Relaxed structures from a DFT study of gaseous InMe3(C2H4); name: (ethylene)trimethylindium

They can include metastable forms and fragments. An ion may have rearranged or come apart. Learned potentials proposed many of the starting structures.

The neutral form of InMe3(C2H4) (5 C, 13 H and 1 In atoms, singlet), relaxed in ωB97X-D3(BJ):
19
pbc="F F F"
In 0.244 0.074 0.715
C 0.278 2.229 0.571
H -0.683 2.618 0.198
H 1.079 2.581 -0.097
H 0.449 2.68 1.562
C 2.06 -1.062 0.435
H 2.74 -0.577 -0.283
H 1.843 -2.081 0.077
H 2.598 -1.157 1.392
C -1.465 -0.902 1.607
H -2.404 -0.376 1.378
H -1.557 -1.946 1.268
H -1.354 -0.92 2.704
C -1.268 -0.246 -1.703
C -0.006 -0.143 -2.137
H -1.742 -1.218 -1.539
H -1.877 0.642 -1.501
H 0.462 0.833 -2.304
H 0.604 -1.028 -2.344

The cation of InMe3(C2H4) (5 C, 13 H and 1 In atoms, charge +1, doublet), relaxed in ωB97X-D3(BJ):
19
pbc="F F F"
In -0.138 -0.388 0.703
C 1.798 -0.353 1.514
H 1.776 0.052 2.535
H 2.452 0.273 0.89
H 2.202 -1.375 1.546
C -2.17 -0.847 0.452
H -2.292 -1.936 0.349
H -2.554 -0.356 -0.453
H -2.749 -0.506 1.322
C -0.452 2.192 0.661
H -0.737 2.276 1.716
H -1.245 2.248 -0.091
H 0.567 2.475 0.38
C 0.514 0.039 -1.986
C 0.655 -1.287 -1.815
H -0.433 0.472 -2.33
H 1.359 0.725 -1.852
H -0.174 -1.979 -2.006
H 1.62 -1.726 -1.534

The anion of InMe3(C2H4) (5 C, 13 H and 1 In atoms, charge -1, doublet), relaxed in ωB97X-D3(BJ):
19
pbc="F F F"
In -0.039 -0.034 0.403
C 0.279 2.139 0.648
H -0.669 2.697 0.543
H 0.98 2.522 -0.114
H 0.699 2.381 1.642
C 1.857 -1.166 0.522
H 2.573 -0.814 -0.242
H 1.689 -2.245 0.353
H 2.338 -1.054 1.511
C -1.523 -0.797 1.866
H -2.488 -0.267 1.773
H -1.717 -1.875 1.717
H -1.168 -0.664 2.905
C -0.913 -0.373 -1.679
C 0.032 0.12 -2.673
H -1.094 -1.46 -1.731
H -1.877 0.164 -1.67
H 0.122 1.199 -2.851
H 0.919 -0.475 -2.924

The neutral form of InMe2(C2H4) (4 C, 10 H and 1 In atoms, doublet), relaxed in ωB97X-D3(BJ):
15
pbc="F F F"
In -0.396 0.169 0.025
C -1.941 -1.257 -0.375
H -1.498 -2.232 -0.624
H -2.567 -0.933 -1.221
H -2.596 -1.385 0.5
C -0.396 2.23 0.601
H -0.89 2.853 -0.16
H 0.638 2.587 0.724
H -0.929 2.374 1.554
C 1.623 -0.87 0.535
C 1.644 -0.49 -0.853
H 2.17 -0.269 1.27
H 1.44 -1.914 0.809
H 1.485 -1.252 -1.623
H 2.215 0.391 -1.162

The cation of InMe2(C2H4) (4 C, 10 H and 1 In atoms, charge +1, singlet), relaxed in ωB97X-D3(BJ):
15
pbc="F F F"
In -0.851 0.348 0.083
C -1.909 -1.327 -0.577
H -1.547 -2.219 -0.045
H -1.742 -1.46 -1.656
H -2.986 -1.204 -0.392
C -0.316 2.238 0.793
H -1.186 2.908 0.799
H 0.468 2.663 0.149
H 0.074 2.144 1.817
C 1.72 -0.647 0.508
C 1.57 -0.7 -0.828
H 2.159 0.228 1.001
H 1.469 -1.505 1.144
H 1.192 -1.6 -1.326
H 1.885 0.132 -1.47

The anion of InMe2(C2H4) (4 C, 10 H and 1 In atoms, charge -1, singlet), relaxed in ωB97X-D3(BJ):
15
pbc="F F F"
In -0.205 0.096 0.019
C -2.056 -1.032 -0.33
H -1.821 -2.074 -0.607
H -2.652 -0.591 -1.148
H -2.693 -1.058 0.572
C -0.473 2.197 0.595
H -1.008 2.767 -0.185
H 0.509 2.678 0.749
H -1.047 2.292 1.533
C 1.625 -0.966 0.58
C 1.662 -0.548 -0.925
H 2.397 -0.492 1.208
H 1.622 -2.055 0.754
H 1.688 -1.391 -1.635
H 2.453 0.177 -1.18
